Relaxed structures from a DFT study of gaseous LaCl2(NEtMe); name: dichloro(ethylmethylamido)lanthanum

They can include metastable forms and fragments. An ion may have rearranged or come apart. Learned potentials proposed many of the starting structures.

The neutral form of LaCl2(NEtMe) (3 C, 2 Cl, 8 H, 1 La and 1 N atoms, singlet), relaxed in ωB97X-D3(BJ):
15
pbc="F F F"
La 1.824 0.296 -1.161
Cl 3.897 -1.311 -1.352
Cl 1.509 2.423 -2.676
C -1.333 1.406 -0.309
C -1.107 0.136 0.504
N 0.207 -0.409 0.233
C 0.504 -1.623 0.97
H -1.261 1.211 -1.393
H -2.328 1.837 -0.122
H -0.59 2.183 -0.058
H -1.896 -0.605 0.261
H -1.223 0.361 1.584
H -0.202 -2.445 0.737
H 1.518 -1.991 0.716
H 0.481 -1.469 2.067

The cation of LaCl2(NEtMe) (3 C, 2 Cl, 8 H, 1 La and 1 N atoms, charge +1, doublet), relaxed in ωB97X-D3(BJ):
15
pbc="F F F"
La 0.627 2.222 0.456
Cl 0.342 2.493 2.964
Cl 2.966 1.53 -0.236
C -0.465 0.422 -1.842
C -0.508 -0.684 -0.793
N -0.142 -0.172 0.505
C -0.063 -1.123 1.578
H 0.566 0.794 -1.997
H -0.799 0.057 -2.824
H -1.159 1.25 -1.589
H 0.177 -1.513 -1.059
H -1.516 -1.136 -0.724
H 0.931 -1.614 1.524
H -0.131 -0.613 2.548
H -0.827 -1.913 1.489

The anion of LaCl2(NEtMe) (3 C, 2 Cl, 8 H, 1 La and 1 N atoms, charge -1, doublet), relaxed in ωB97X-D3(BJ):
15
pbc="F F F"
La 1.982 0.533 -0.958
Cl 3.797 -1.398 -1.432
Cl 1.19 1.956 -3.108
C -1.256 1.492 -0.199
C -1.074 0.147 0.5
N 0.252 -0.367 0.281
C 0.479 -1.628 0.943
H -1.113 1.401 -1.288
H -2.26 1.911 -0.024
H -0.52 2.227 0.176
H -1.852 -0.562 0.13
H -1.281 0.271 1.588
H -0.209 -2.431 0.594
H 1.507 -1.99 0.752
H 0.36 -1.562 2.048

The neutral form of LaCl(NEtMe) (3 C, 1 Cl, 8 H, 1 La and 1 N atoms, doublet), relaxed in ωB97X-D3(BJ):
14
pbc="F F F"
La 2.229 -0.177 0.5
Cl 3.987 1.506 -0.432
C -0.388 -1.626 1.028
C -0.903 -0.471 0.167
N 0.187 0.396 -0.22
C -0.227 1.516 -1.039
H 0.081 -1.264 1.967
H 0.34 -2.258 0.479
H -1.198 -2.301 1.337
H -1.678 0.082 0.739
H -1.421 -0.892 -0.72
H -0.697 1.186 -1.988
H -0.958 2.166 -0.518
H 0.644 2.139 -1.3

The cation of LaCl(NEtMe) (3 C, 1 Cl, 8 H, 1 La and 1 N atoms, charge +1, singlet), relaxed in ωB97X-D3(BJ):
14
pbc="F F F"
La 2.175 -0.166 0.506
Cl 3.821 1.495 -0.472
C -0.38 -1.639 1.033
C -0.879 -0.473 0.174
N 0.214 0.412 -0.215
C -0.199 1.539 -1.045
H 0.067 -1.305 1.993
H 0.336 -2.293 0.491
H -1.207 -2.302 1.32
H -1.645 0.086 0.741
H -1.382 -0.879 -0.723
H -0.662 1.191 -1.984
H -0.931 2.174 -0.516
H 0.672 2.161 -1.303

The anion of LaCl(NEtMe) (3 C, 1 Cl, 8 H, 1 La and 1 N atoms, charge -1, singlet), relaxed in ωB97X-D3(BJ):
14
pbc="F F F"
La -2.286 -1.117 -0.313
Cl -3.928 0.964 -0.037
C -0.051 1.754 0.279
C 0.78 0.485 0.121
N -0.052 -0.665 -0.115
C 0.705 -1.883 -0.268
H 0.589 2.634 0.46
H -0.651 1.947 -0.626
H -0.754 1.661 1.123
H 1.507 0.628 -0.713
H 1.404 0.343 1.034
H 1.403 -1.858 -1.134
H 1.304 -2.142 0.633
H 0.032 -2.75 -0.445
